Relaxed structures: P63/mmc V2GaC(0001) on Cmcm HfSi2(010)

9 cells of V2GaC(0001) on 5 of HfSi2(010), with [1-100] along [101]; the film is strained by +2.2% and −1.7% in the plane and −0.1% along its normal. The learned potential PET-MAD placed the film on the substrate, for up to three pairs of terminations. DFT then relaxed up to 6 Å on each side of the interface, with the rest of the substrate held and the rest of the film rigid, and the same atoms of each slab alone.

The interface (18 C, 18 Ga, 20 Hf, 40 Si and 36 V atoms), relaxed in r2SCAN+rVV10:
132
Lattice="3.6382 3.6495 0 -10.9147 7.299 0 0 0 40.32" pbc="T T F"
Si -0.911 1.825 7.394
Si -4.549 5.474 7.394
Si -0.911 5.474 7.394
Si -8.187 9.124 7.394
Si -4.549 9.124 7.394
Hf -2.731 3.649 8.098
Hf 0.907 3.649 8.098
Hf -10.008 7.299 8.098
Hf -6.369 7.299 8.098
Hf -2.731 7.299 8.098
Si -2.73 1.827 10.166
Si 0.908 1.827 10.166
Si -4.551 3.652 10.171
Si -0.913 3.652 10.171
Si 2.725 3.652 10.171
Si -6.368 5.477 10.166
Si -2.73 5.477 10.166
Si -8.19 7.302 10.171
Si -4.551 7.302 10.171
Si -6.368 9.126 10.166
Hf -0.91 1.825 12.281
Hf -8.186 5.474 12.281
Hf -4.548 5.474 12.281
Hf -0.91 5.474 12.281
Hf -8.186 9.124 12.281
Si -2.729 3.65 13.039
Si 0.91 3.65 13.039
Si -10.005 7.299 13.039
Si -6.367 7.299 13.039
Si -2.729 7.299 13.039
Si -4.548 3.65 14.592
Si -0.91 3.65 14.592
Si 2.729 3.65 14.592
Si -8.186 7.299 14.592
Si -4.548 7.299 14.592
Hf -2.729 1.825 15.35
Hf 0.91 1.825 15.35
Hf -6.367 5.474 15.35
Hf -2.729 5.474 15.35
Hf -6.367 9.124 15.35
Si -0.913 1.823 17.468
Si -2.731 3.649 17.465
Si 0.909 3.652 17.46
Si -8.183 5.476 17.473
Si -4.552 5.469 17.469
Si -0.911 5.475 17.468
Si -10.003 7.301 17.467
Si -6.36 7.302 17.46
Si -2.737 7.293 17.463
Si -8.181 9.13 17.464
Hf -0.891 3.638 19.559
Hf -4.578 3.659 19.568
Hf 2.726 3.652 19.561
Hf -8.179 7.329 19.552
Hf -4.541 7.276 19.569
Si 0.974 1.887 20.379
Si -2.705 5.42 20.405
Si -6.363 5.522 20.399
Si 0.832 5.473 20.405
Si -6.392 9.063 20.401
V 0.778 3.832 22.245
V -6.144 7.168 22.245
V -8.146 9.154 22.235
V -0.099 1.047 22.316
V -2.122 3.144 22.286
V -4.189 5.14 22.283
V -1.204 5.871 22.264
V -8.904 6.296 22.299
V -3.252 7.856 22.319
C -1.695 1.473 23.382
C 1.149 2.246 23.416
C -3.711 3.498 23.382
C -0.852 4.28 23.378
C -5.747 5.507 23.429
C -2.876 6.282 23.417
C -7.738 7.542 23.38
C -4.892 8.335 23.377
C -6.915 10.37 23.367
V -0.475 2.67 24.484
V 2.354 3.467 24.471
V -5.315 3.864 24.499
V -2.489 4.684 24.494
V 0.338 5.499 24.484
V -7.344 5.91 24.495
V -4.524 6.712 24.492
V -9.353 7.929 24.48
V -6.533 8.742 24.477
Ga -0.079 1.027 26.567
Ga -2.1 3.052 26.575
Ga 0.731 3.866 26.571
Ga -4.121 5.081 26.576
Ga -1.289 5.888 26.578
Ga -8.976 6.3 26.573
Ga -6.146 7.113 26.578
Ga -3.314 7.92 26.575
Ga -8.162 9.139 26.571
V -0.466 2.663 28.655
V 2.364 3.474 28.655
V -5.317 3.879 28.655
V -2.487 4.69 28.655
V 0.342 5.501 28.655
V -7.338 5.907 28.655
V -4.508 6.718 28.655
V -9.36 7.934 28.655
V -6.53 8.745 28.655
C -1.675 1.45 29.755
C 1.155 2.262 29.755
C -3.696 3.478 29.755
C -0.866 4.289 29.755
C -5.717 5.506 29.755
C -2.887 6.317 29.755
C -7.738 7.533 29.755
C -4.909 8.344 29.755
C -6.93 10.372 29.755
V -0.051 1.049 30.851
V -2.072 3.077 30.851
V 0.757 3.888 30.851
V -4.093 5.104 30.851
V -1.264 5.915 30.851
V -8.944 6.321 30.851
V -6.115 7.132 30.851
V -3.285 7.943 30.851
V -8.136 9.159 30.851
Ga -0.45 2.674 32.931
Ga 2.38 3.485 32.931
Ga -5.301 3.891 32.931
Ga -2.471 4.702 32.931
Ga 0.359 5.513 32.931
Ga -7.322 5.918 32.931
Ga -4.492 6.729 32.931
Ga -9.343 7.946 32.931
Ga -6.513 8.757 32.931

The strained slab of P63/mmc V2GaC(0001) alone (18 C, 18 Ga and 36 V atoms), relaxed in r2SCAN+rVV10:
72
Lattice="3.6382 3.6495 0 -10.9147 7.299 0 0 0 24" pbc="T T F"
V -0.059 1.038 6.709
V -2.08 3.066 6.709
V 0.75 3.877 6.709
V -4.101 5.093 6.709
V -1.272 5.904 6.709
V -8.952 6.31 6.709
V -6.123 7.121 6.709
V -3.293 7.932 6.709
V -8.144 9.148 6.709
C -1.686 1.436 7.729
C 1.144 2.247 7.729
C -3.707 3.463 7.729
C -0.878 4.274 7.729
C -5.729 5.491 7.729
C -2.899 6.302 7.729
C -7.75 7.518 7.729
C -4.92 8.329 7.729
C -6.941 10.357 7.729
V -0.479 2.648 8.855
V 2.35 3.459 8.855
V -5.33 3.864 8.855
V -2.501 4.675 8.855
V 0.329 5.486 8.855
V -7.352 5.891 8.855
V -4.522 6.702 8.855
V -9.373 7.919 8.855
V -6.543 8.73 8.855
Ga -0.089 1.015 10.952
Ga -2.11 3.042 10.952
Ga 0.72 3.853 10.952
Ga -4.131 5.069 10.952
Ga -1.302 5.881 10.952
Ga -8.982 6.286 10.952
Ga -6.153 7.097 10.952
Ga -3.323 7.908 10.952
Ga -8.174 9.124 10.952
V -0.474 2.65 13.025
V 2.355 3.461 13.025
V -5.325 3.866 13.025
V -2.496 4.677 13.025
V 0.334 5.488 13.025
V -7.347 5.894 13.025
V -4.517 6.705 13.025
V -9.368 7.921 13.025
V -6.538 8.732 13.025
C -1.683 1.438 14.125
C 1.147 2.249 14.125
C -3.704 3.465 14.125
C -0.875 4.276 14.125
C -5.726 5.493 14.125
C -2.896 6.304 14.125
C -7.747 7.52 14.125
C -4.917 8.331 14.125
C -6.938 10.359 14.125
V -0.059 1.036 15.221
V -2.081 3.064 15.221
V 0.749 3.875 15.221
V -4.102 5.091 15.221
V -1.272 5.902 15.221
V -8.953 6.308 15.221
V -6.123 7.119 15.221
V -3.293 7.93 15.221
V -8.145 9.146 15.221
Ga -0.458 2.661 17.301
Ga 2.371 3.472 17.301
Ga -5.309 3.878 17.301
Ga -2.479 4.689 17.301
Ga 0.35 5.5 17.301
Ga -7.33 5.905 17.301
Ga -4.501 6.716 17.301
Ga -9.352 7.933 17.301
Ga -6.522 8.744 17.301

The interface (18 C, 18 Ga, 20 Hf, 40 Si and 36 V atoms), relaxed in r2SCAN+rVV10:
132
Lattice="3.6382 3.6495 0 -10.9147 7.299 0 0 0 38.4" pbc="T T F"
Hf -4.551 3.647 6.793
Hf -0.913 3.647 6.793
Hf 2.725 3.647 6.793
Hf -8.189 7.297 6.793
Hf -4.551 7.297 6.793
Si 0.906 1.823 6.999
Si -6.37 5.472 6.999
Si -2.732 5.472 6.999
Si 0.907 5.472 6.999
Si -6.37 9.122 6.999
Si -0.91 1.821 8.786
Si -4.549 5.471 8.786
Si -0.91 5.471 8.786
Si -8.187 9.12 8.786
Si -4.549 9.12 8.786
Hf -2.729 3.647 9.629
Hf 0.909 3.647 9.629
Hf -10.005 7.296 9.629
Hf -6.367 7.296 9.629
Hf -2.729 7.296 9.629
Si -2.729 1.825 11.701
Si 0.91 1.825 11.701
Si -4.548 3.65 11.703
Si -0.91 3.65 11.703
Si 2.729 3.65 11.703
Si -6.367 5.474 11.701
Si -2.729 5.474 11.701
Si -8.186 7.299 11.703
Si -4.548 7.299 11.703
Si -6.367 9.124 11.701
Hf -0.91 1.825 13.803
Hf -8.186 5.474 13.803
Hf -4.548 5.474 13.803
Hf -0.91 5.474 13.803
Hf -8.186 9.124 13.803
Si 0.912 3.647 14.539
Si -2.727 3.652 14.54
Si -10.009 7.308 14.53
Si -6.366 7.3 14.5
Si -2.723 7.289 14.525
Si -4.538 3.646 16.106
Si -0.906 3.653 16.108
Si 2.725 3.666 16.109
Si -8.174 7.304 16.078
Si -4.55 7.305 16.08
Hf -2.725 1.831 16.824
Hf -6.354 5.468 16.789
Hf -6.369 9.144 16.794
Hf 0.926 1.822 16.938
Hf -2.732 5.486 16.94
Si -6.341 7.281 18.847
Si -8.2 5.499 18.855
Si -0.944 1.868 18.977
Si -2.688 3.612 18.978
Si 0.887 3.681 19.013
Si -0.875 5.444 19.018
Si -4.615 5.531 18.978
Si -9.953 7.235 18.982
Si -2.834 7.401 19.009
Si -8.08 9.013 19.013
V -0.889 3.652 20.909
V -7.806 6.976 20.895
V -4.859 7.655 20.889
V 1.099 1.661 20.967
V -2.875 5.646 20.961
V -3.708 2.868 21.124
V 1.969 4.472 21.12
V -5.7 4.856 21.099
V -6.962 9.777 21.101
C 0.334 4.877 22.139
C -7.35 5.296 22.053
C -4.482 6.094 22.125
C -9.368 7.348 22.127
C -6.524 8.12 22.054
C -0.468 2.056 22.159
C 2.346 2.847 22.159
C -2.478 4.076 22.159
C -1.694 6.895 22.157
V -0.059 0.423 23.247
V -2.08 2.457 23.243
V 0.719 3.258 23.228
V -4.109 4.484 23.244
V -1.284 5.266 23.227
V -6.149 6.526 23.156
V -3.324 7.313 23.205
V -8.155 8.51 23.205
V -5.3 9.325 23.157
Ga 1.138 1.621 25.308
Ga -3.728 2.834 25.308
Ga -0.897 3.648 25.32
Ga 1.931 4.457 25.308
Ga -5.758 4.884 25.29
Ga -2.917 5.688 25.308
Ga -7.762 6.877 25.286
Ga -4.954 7.709 25.285
Ga -6.939 9.72 25.291
V -0.071 0.417 27.38
V -2.092 2.444 27.38
V 0.738 3.255 27.38
V -4.113 4.472 27.38
V -1.284 5.283 27.38
V -6.135 6.499 27.38
V -3.305 7.31 27.38
V -8.156 8.527 27.38
V -5.326 9.338 27.38
C -0.471 2.043 28.48
C 2.359 2.854 28.48
C -2.492 4.071 28.48
C 0.337 4.882 28.48
C -7.343 5.287 28.48
C -4.513 6.098 28.48
C -1.684 6.909 28.48
C -9.364 7.315 28.48
C -6.535 8.126 28.48
V 1.153 1.642 29.577
V -3.698 2.858 29.577
V -0.869 3.669 29.577
V 1.961 4.48 29.577
V -5.72 4.886 29.577
V -2.89 5.697 29.577
V -7.741 6.913 29.577
V -4.911 7.724 29.577
V -6.932 9.752 29.577
Ga -0.055 0.428 31.656
Ga -2.076 2.456 31.656
Ga 0.754 3.267 31.656
Ga -4.097 4.483 31.656
Ga -1.267 5.294 31.656
Ga -6.118 6.511 31.656
Ga -3.288 7.322 31.656
Ga -8.139 8.538 31.656
Ga -5.31 9.349 31.656

The interface (18 C, 18 Ga, 20 Hf, 40 Si and 36 V atoms), relaxed in r2SCAN+rVV10:
132
Lattice="3.6382 3.6495 0 -10.9147 7.299 0 0 0 40.32" pbc="T T F"
Si 0.906 1.823 7.454
Si -4.547 3.653 7.463
Si -0.909 3.653 7.463
Si 2.729 3.653 7.463
Si -6.37 5.472 7.454
Si -2.732 5.472 7.454
Si 0.906 5.472 7.454
Si -8.186 7.302 7.463
Si -4.547 7.302 7.463
Si -6.37 9.122 7.454
Hf -0.911 1.823 9.608
Hf -4.549 5.472 9.608
Hf -0.911 5.472 9.608
Hf -8.187 9.121 9.608
Hf -4.549 9.122 9.608
Si -2.729 3.648 10.268
Si 0.909 3.648 10.268
Si -10.006 7.297 10.268
Si -6.367 7.297 10.268
Si -2.729 7.297 10.268
Si -4.548 3.65 11.846
Si -0.91 3.65 11.846
Si 2.729 3.65 11.846
Si -8.186 7.299 11.846
Si -4.548 7.299 11.846
Hf -2.729 1.825 12.604
Hf 0.91 1.825 12.604
Hf -6.367 5.474 12.604
Hf -2.729 5.474 12.604
Hf -6.367 9.124 12.604
Si -0.91 1.825 14.706
Si -2.729 3.65 14.704
Si 0.91 3.65 14.704
Si -8.186 5.474 14.706
Si -4.548 5.474 14.706
Si -0.91 5.474 14.706
Si -10.005 7.299 14.704
Si -6.367 7.299 14.704
Si -2.729 7.299 14.704
Si -8.186 9.124 14.706
Hf -4.571 3.575 16.806
Hf 2.708 3.566 16.793
Hf -0.9 3.715 16.793
Hf -4.496 7.344 16.779
Hf -8.159 7.359 16.809
Si -2.579 1.819 17.677
Si -6.243 9.148 17.65
Si 0.722 1.813 17.78
Si -2.928 5.442 17.781
Si -6.286 5.545 17.771
Si -0.883 5.399 19.041
Si -8.185 9.096 19.043
Hf -2.732 3.593 19.749
Hf -2.513 7.342 19.717
Hf -6.263 7.443 19.735
Hf 1.056 3.728 19.789
Hf -9.97 7.228 19.758
Si -4.419 5.623 20.196
Si -7.978 5.475 20.273
Si -0.783 1.888 20.421
V -1.733 5.076 22.126
V -8.6 8.33 22.143
V -4.568 4.217 22.235
V -6.595 6.214 22.219
V -3.844 7.114 22.174
V -2.511 2.174 22.27
V 0.266 3.014 22.339
V 3.078 3.87 22.272
V -5.811 9.109 22.26
C 0.694 1.388 23.35
C -1.362 3.449 23.338
C -6.199 4.621 23.322
C -3.359 5.46 23.275
C -0.532 6.257 23.299
C -8.219 6.689 23.299
C -5.416 7.48 23.341
C -7.419 9.516 23.323
C 1.486 4.237 23.416
V -2.972 3.846 24.414
V -0.162 4.66 24.449
V -4.982 5.858 24.426
V -2.169 6.65 24.393
V -9.827 7.076 24.427
V -7.029 7.881 24.417
V -4.174 8.696 24.433
V -0.943 1.81 24.489
V 1.897 2.596 24.459
Ga -2.593 2.21 26.523
Ga 0.254 3.017 26.532
Ga 3.089 3.808 26.529
Ga -4.608 4.218 26.507
Ga -1.785 5.04 26.521
Ga -6.618 6.255 26.512
Ga -3.782 7.06 26.511
Ga -8.639 8.267 26.528
Ga -5.812 9.082 26.513
V -0.945 1.804 28.601
V 1.885 2.615 28.601
V -2.966 3.832 28.601
V -0.137 4.643 28.601
V -4.988 5.859 28.601
V -2.158 6.67 28.601
V -9.839 7.076 28.601
V -7.009 7.887 28.601
V -4.179 8.698 28.601
C 0.676 1.403 29.7
C -1.345 3.431 29.7
C 1.484 4.242 29.7
C -6.196 4.647 29.7
C -3.366 5.458 29.7
C -0.537 6.269 29.7
C -8.217 6.675 29.7
C -5.388 7.486 29.7
C -7.409 9.513 29.7
V -2.551 2.218 30.797
V 0.278 3.029 30.797
V 3.108 3.84 30.797
V -4.573 4.246 30.797
V -1.743 5.057 30.797
V -6.594 6.273 30.797
V -3.764 7.084 30.797
V -8.615 8.301 30.797
V -5.785 9.112 30.797
Ga -0.929 1.816 32.877
Ga 1.901 2.627 32.877
Ga -2.95 3.843 32.877
Ga -0.12 4.654 32.877
Ga -4.971 5.871 32.877
Ga -2.141 6.682 32.877
Ga -9.822 7.087 32.877
Ga -6.992 7.898 32.877
Ga -4.163 8.709 32.877
